Relaxed structures from a DFT study of interstitial H in amorphous In-Zn oxide (In:Zn = 1:2)

They can include metastable forms and reference structures, such as a clean host or a free molecule. Learned potentials proposed many of the starting structures, and made any amorphous part.

A periodic cell (HIn24O84Zn48, charge -1), relaxed in r2SCAN:
157
Lattice="12.5277 0 0 0 12.5277 0 0 0 12.5277" pbc="T T T"
Zn 10.509 2.453 0.069
O 10.728 11.784 0.212
In 5.273 0.89 0.264
O 1.825 6.617 0.376
Zn 4.754 7.78 0.443
O 6.706 8.378 0.438
O 9.189 6.489 0.517
O 7.426 0.978 0.648
O 1.241 12.305 0.731
O 11.438 9.062 0.887
O 5.352 2.939 0.967
O 9.396 3.761 1.057
O 8.077 10.786 1.137
In 2.967 2.754 1.246
Zn 12.062 0.15 1.42
In 7.441 3.055 1.389
Zn 5.124 4.838 1.365
In 0.941 9.564 1.653
O 3.022 10.356 1.716
O 11.138 1.757 1.827
H 7.348 5.933 1.832
Zn 10.297 10.485 1.788
O 12.044 5.163 1.857
O 3.915 0.937 2.018
Zn 9.993 5.38 1.951
Zn 12.36 3.282 2.132
Zn 7.659 9.046 2.115
O 3.488 4.551 2.348
O 6.768 5.343 2.343
O 4.208 7.456 2.287
Zn 2.438 12.207 2.251
In 2.319 6.363 2.386
In 7.858 0.008 2.458
O 1.388 2.254 2.482
O 12.186 10.972 2.61
O 1.741 8.318 3.132
Zn 3.659 9.158 3.147
O 9.358 9.384 3.114
O 8.276 2.129 3.18
O 6.061 12.197 3.283
Zn 5.634 6.768 3.438
O 9.65 12.226 3.406
O 6.657 8.353 3.582
O 9.919 5.905 3.763
In 4.731 1.224 3.93
In 10.323 1.705 3.909
Zn 10.247 7.913 3.888
O 5.716 3.038 3.971
In 12.037 5.455 4.14
O 11.887 3.247 4.177
Zn 4.099 4.12 4.162
O 1.62 5.489 4.185
O 1.881 12.417 4.169
In 1.114 1.91 4.543
Zn 9.229 10.763 4.593
In 12.443 11.294 4.601
O 11.904 7.511 4.719
Zn 5.816 10.983 4.728
O 4.282 9.758 4.892
O 3.19 2.54 4.972
In 7.533 2.965 4.991
O 4.552 5.919 4.965
Zn 1.047 8.351 4.981
O 11.769 0.648 5.215
Zn 7.474 8.703 5.242
O 7.51 4.976 5.631
O 9.184 7.945 5.613
O 7.536 10.695 5.641
O 4.651 12.455 5.586
O 1.192 10.124 5.677
O 9.559 2.667 5.751
Zn 2.604 5.799 5.81
O 10.743 10.548 5.781
In 2.886 11.341 5.772
In 9.322 5.891 5.939
O 11.27 5.216 6.192
Zn 11.445 3.281 6.424
In 5.949 6.031 6.499
O 6.916 1.79 6.612
O 0.822 2.59 6.574
O 1.57 7.253 6.586
Zn 4.732 8.98 6.743
O 6.422 8.055 6.774
Zn 10.212 8.997 6.848
Zn 10.986 12.179 6.881
In 2.883 2.639 7.077
Zn 12.338 6.587 7.106
Zn 5.419 0.617 7.196
O 2.944 4.752 7.415
O 2.373 0.414 7.48
O 3.365 10.079 7.496
Zn 9.109 1.994 7.615
In 7.813 11.351 7.705
O 9.386 0.103 7.783
Zn 6.323 3.106 7.95
O 8.83 6.496 8.042
Zn 2.376 8.258 7.985
O 11.448 8.145 8.078
O 0.015 11.717 8.069
O 4.604 2.162 8.152
O 4.209 7.506 8.243
O 8.842 9.62 8.185
In 0.488 1.326 8.333
O 11.153 2.423 8.276
O 6.062 5.033 8.271
Zn 7.658 8.069 8.398
O 5.91 11.684 8.365
In 2.105 11.204 8.727
O 12.189 5.355 8.756
Zn 12.099 9.865 8.773
O 8.032 3.012 8.908
Zn 1.493 4.856 8.929
Zn 4.1 5.592 8.854
Zn 8.072 4.995 9.041
O 1.909 2.875 9.313
O 1.368 9.224 9.322
Zn 11.134 3.788 9.642
In 10.739 6.783 9.581
Zn 4.786 8.31 9.884
O 2.374 6.237 10.028
O 6.654 8.681 10.069
Zn 9.345 9.933 10.079
Zn 5.18 12.019 10.107
In 3.99 2.38 10.158
O 9.714 5.027 10.174
O 11.119 10.735 10.215
O 4.408 4.359 10.36
O 3.146 11.709 10.416
O 0.339 0.908 10.492
Zn 11.042 0.16 10.635
O 5.828 1.306 10.686
Zn 7.728 2.106 10.651
O 8.109 11.271 10.729
O 9.484 8.116 10.79
Zn 0.91 2.754 11.11
Zn 6.077 4.97 11.142
In 1.552 7.883 11.124
O 9.603 1.398 11.19
O 12.088 6.909 11.302
In 7.63 7.14 11.398
O 3.779 8.619 11.47
Zn 1.891 0.191 11.56
O 11.752 3.634 11.553
Zn 3.075 5.341 11.69
O 7.409 3.708 11.779
O 3.296 1.568 11.942
Zn 9.079 4.775 11.939
In 6.854 10.182 11.928
Zn 11.888 10.315 11.919
O 1.247 9.737 12.094
O 5.162 11.37 12.062
Zn 3.305 10.41 12.204
Zn 8.861 12.336 12.201
O 1.853 3.916 12.352
O 4.847 5.939 12.376
Zn 0.22 5.321 12.48
Zn 10.637 7.64 12.461

A periodic cell (HIn24O84Zn48, charge -1), relaxed in HSE06:
157
Lattice="12.5277 0 0 0 12.5277 0 0 0 12.5277" pbc="T T T"
Zn 10.523 2.464 0.055
O 10.723 11.772 0.232
In 5.272 0.903 0.257
O 1.819 6.611 0.386
Zn 4.768 7.75 0.449
O 6.714 8.38 0.433
O 9.198 6.495 0.517
O 7.429 0.953 0.647
O 1.248 12.335 0.72
O 11.44 9.06 0.894
O 5.402 2.915 1
O 9.4 3.765 1.035
O 8.058 10.781 1.177
In 2.953 2.749 1.251
In 7.479 3.017 1.349
Zn 12.062 0.145 1.414
Zn 5.142 4.802 1.389
In 0.933 9.56 1.654
O 2.996 10.364 1.727
O 11.14 1.758 1.824
H 7.326 5.954 1.832
Zn 10.305 10.478 1.8
O 12.049 5.152 1.868
Zn 10 5.378 1.943
O 3.915 0.951 2.017
Zn 7.669 9.04 2.133
Zn 12.361 3.272 2.151
Zn 2.429 12.222 2.249
O 3.486 4.534 2.349
O 4.189 7.461 2.294
O 6.751 5.387 2.363
In 2.325 6.355 2.381
In 7.847 0.007 2.464
O 1.396 2.254 2.498
O 12.201 10.971 2.615
O 1.713 8.303 3.117
Zn 3.629 9.159 3.148
O 9.379 9.372 3.126
O 8.278 2.133 3.164
O 6.06 12.221 3.293
Zn 5.628 6.789 3.43
O 9.63 12.235 3.411
O 6.64 8.381 3.591
O 9.947 5.909 3.759
In 4.72 1.227 3.929
In 10.325 1.695 3.899
Zn 10.268 7.906 3.916
O 5.707 3.022 4.016
In 12.042 5.442 4.147
O 11.893 3.236 4.185
Zn 4.1 4.113 4.165
O 1.617 5.512 4.178
O 1.884 12.426 4.179
In 1.12 1.904 4.55
Zn 9.24 10.761 4.591
In 12.448 11.303 4.598
Zn 5.801 10.986 4.716
O 11.902 7.481 4.804
O 4.268 9.761 4.893
O 3.182 2.542 4.986
In 7.54 2.946 4.978
O 4.562 5.913 4.973
Zn 1.049 8.345 4.979
O 11.768 0.64 5.2
Zn 7.467 8.703 5.25
O 7.547 4.953 5.609
O 9.174 7.936 5.615
O 1.2 10.132 5.64
O 7.53 10.693 5.628
O 4.634 12.461 5.578
O 9.556 2.629 5.728
Zn 2.608 5.817 5.811
O 10.752 10.545 5.781
In 2.883 11.342 5.775
In 9.334 5.891 5.929
O 11.257 5.189 6.187
Zn 11.443 3.255 6.415
In 5.997 6.007 6.457
O 6.92 1.793 6.606
O 0.829 2.564 6.574
O 1.576 7.26 6.596
Zn 4.697 8.949 6.734
O 6.399 8.03 6.759
Zn 10.194 8.996 6.853
Zn 10.991 12.173 6.882
In 2.877 2.646 7.08
Zn 12.308 6.616 7.065
Zn 5.411 0.626 7.186
O 2.929 4.75 7.411
O 2.373 0.409 7.499
O 3.349 10.089 7.489
Zn 9.092 1.977 7.592
In 7.806 11.348 7.671
O 9.374 0.088 7.766
Zn 6.318 3.102 7.942
O 8.806 6.488 8.011
Zn 2.362 8.256 8.01
O 11.431 8.155 8.09
O 0.019 11.725 8.083
O 4.591 2.166 8.152
O 6.049 5.029 8.224
O 8.814 9.626 8.176
In 0.504 1.327 8.337
O 11.167 2.41 8.272
O 4.195 7.529 8.268
Zn 7.64 8.063 8.386
O 5.934 11.712 8.365
O 12.189 5.377 8.739
In 2.112 11.205 8.732
Zn 4.109 5.597 8.825
Zn 12.105 9.869 8.796
O 8.032 3.013 8.893
Zn 1.492 4.88 8.917
Zn 8.087 4.991 9.023
O 1.917 2.884 9.313
O 1.369 9.239 9.341
Zn 11.143 3.803 9.621
In 10.76 6.784 9.589
Zn 4.792 8.321 9.905
O 2.366 6.248 10.04
O 6.658 8.688 10.069
Zn 9.325 9.931 10.07
Zn 5.187 12.032 10.11
In 3.997 2.405 10.155
O 9.725 5.04 10.161
O 11.104 10.735 10.224
O 4.419 4.374 10.341
O 3.146 11.699 10.419
O 0.347 0.915 10.483
Zn 11.048 0.165 10.604
Zn 7.737 2.112 10.636
O 5.819 1.32 10.688
O 9.492 8.11 10.776
O 8.103 11.247 10.774
Zn 0.92 2.767 11.099
In 1.554 7.879 11.143
O 9.61 1.387 11.19
Zn 6.078 4.982 11.154
O 12.095 6.915 11.303
In 7.634 7.163 11.379
Zn 1.904 0.209 11.549
O 11.764 3.638 11.537
O 3.781 8.613 11.493
Zn 3.077 5.34 11.685
O 7.415 3.702 11.77
O 3.312 1.591 11.935
Zn 9.061 4.803 11.926
Zn 11.88 10.317 11.928
In 6.847 10.198 11.978
O 1.239 9.723 12.108
O 5.165 11.385 12.071
Zn 3.302 10.402 12.214
Zn 8.877 12.332 12.207
O 1.864 3.909 12.36
O 4.838 5.906 12.406
Zn 0.225 5.317 12.488
Zn 10.639 7.645 12.453

A periodic cell (In24O84Zn48), relaxed in r2SCAN:
156
Lattice="12.5277 0 0 0 12.5277 0 0 0 12.5277" pbc="T T T"
Zn 0.148 5.319 0.022
Zn 10.313 2.406 0.133
In 5.317 1.021 0.256
O 10.763 11.767 0.274
O 1.783 6.623 0.445
O 5.582 3.229 0.502
O 9.261 6.511 0.489
Zn 4.667 7.803 0.478
O 6.642 8.44 0.556
O 7.381 1.118 0.792
O 1.294 12.378 0.787
O 9.058 3.746 0.922
O 11.488 9.06 0.953
In 2.817 2.767 1.222
O 8.026 10.857 1.173
Zn 5.093 5.061 1.391
Zn 12.095 0.198 1.452
In 0.981 9.559 1.724
O 11.03 1.739 1.848
O 11.832 5.106 1.839
O 3.067 10.372 1.783
In 7.234 3.222 1.877
Zn 10.377 10.497 1.886
O 3.978 1.104 2.003
Zn 9.705 5.327 1.989
Zn 12.237 3.263 2.139
Zn 7.625 9.132 2.208
O 3.486 4.481 2.294
O 4.266 7.388 2.331
Zn 2.525 12.239 2.271
O 6.729 5.281 2.351
In 2.352 6.351 2.439
In 7.852 0.07 2.53
O 1.282 2.239 2.478
O 12.234 11.004 2.648
O 9.349 9.387 3.123
O 1.814 8.312 3.176
Zn 3.724 9.102 3.192
O 8.363 2.129 3.337
Zn 5.884 6.706 3.342
O 6.046 12.157 3.308
O 9.652 12.197 3.446
O 6.594 8.444 3.657
O 5.839 2.935 3.765
O 9.833 5.855 3.793
Zn 10.183 7.866 3.876
In 4.725 1.17 3.975
In 10.348 1.662 4.012
Zn 4.242 4.099 4.08
In 11.98 5.45 4.088
O 11.863 3.223 4.213
O 1.577 5.442 4.167
O 1.934 12.444 4.179
In 1.136 1.921 4.542
O 11.906 7.514 4.555
Zn 9.219 10.734 4.628
Zn 5.811 10.917 4.736
In 12.431 11.287 4.652
O 3.277 2.558 4.943
O 4.271 9.724 4.946
O 4.535 5.843 4.968
Zn 1.025 8.323 4.994
In 7.549 2.937 5.109
O 11.775 0.623 5.295
Zn 7.461 8.668 5.319
O 7.476 4.954 5.646
O 9.183 7.915 5.637
O 4.649 12.404 5.614
O 1.178 10.104 5.688
O 7.531 10.674 5.672
Zn 2.603 5.76 5.782
O 10.719 10.53 5.836
In 2.882 11.296 5.782
O 9.57 2.663 5.873
In 9.293 5.858 5.992
O 11.272 5.242 6.179
Zn 11.48 3.311 6.438
In 5.899 5.99 6.517
O 6.81 1.776 6.633
O 0.848 2.589 6.553
O 1.569 7.226 6.584
O 6.405 8.007 6.826
Zn 4.714 8.934 6.79
Zn 10.176 8.972 6.896
In 2.894 2.639 7.038
Zn 10.958 12.142 6.953
Zn 12.365 6.542 7.14
Zn 5.369 0.554 7.237
O 2.932 4.73 7.426
O 2.35 0.386 7.466
O 3.344 10.039 7.523
Zn 9.199 2.002 7.719
In 7.803 11.317 7.708
O 9.364 0.084 7.881
Zn 6.29 3.056 8.024
Zn 2.363 8.195 8.033
O 8.786 6.427 8.081
O 11.438 8.113 8.091
O 12.521 11.681 8.123
O 4.556 2.102 8.172
O 8.784 9.572 8.237
In 0.502 1.291 8.325
O 11.189 2.396 8.285
O 6.015 4.969 8.277
O 4.202 7.458 8.282
O 5.916 11.656 8.419
Zn 7.633 7.982 8.464
In 2.083 11.169 8.728
O 12.224 5.327 8.762
Zn 12.076 9.825 8.825
Zn 1.525 4.847 8.946
Zn 4.119 5.532 8.88
O 7.994 2.903 9.01
Zn 8.025 4.94 9.145
O 1.816 2.833 9.327
O 1.353 9.202 9.357
In 10.741 6.752 9.588
Zn 11.207 3.754 9.653
O 2.359 6.276 10.038
Zn 4.771 8.155 9.969
In 3.83 2.269 10.112
O 9.808 4.965 10.118
Zn 9.297 9.903 10.123
Zn 5.132 12.002 10.128
O 6.665 8.395 10.187
O 11.084 10.678 10.273
O 4.221 4.246 10.359
O 3.122 11.807 10.375
O 0.305 0.869 10.52
Zn 7.763 1.626 10.46
Zn 11.037 0.102 10.674
O 5.848 1.304 10.667
O 9.499 8.087 10.82
O 8.049 11.237 10.801
O 7.384 5.301 11.037
Zn 0.783 2.724 11.132
O 9.518 1.26 11.227
In 1.543 7.899 11.171
O 12.105 6.886 11.312
Zn 5.765 4.457 11.453
O 3.772 8.681 11.502
Zn 1.87 0.185 11.58
O 11.619 3.545 11.63
Zn 2.981 5.349 11.696
In 7.708 7.242 11.694
Zn 9.173 4.793 11.87
O 3.299 1.586 11.979
In 6.759 10.232 12.033
Zn 11.9 10.303 11.971
O 5.1 11.445 12.094
O 1.271 9.77 12.152
O 1.73 3.928 12.334
O 4.76 6.013 12.285
Zn 3.292 10.448 12.272
Zn 8.866 12.234 12.342
Zn 10.722 7.651 12.491
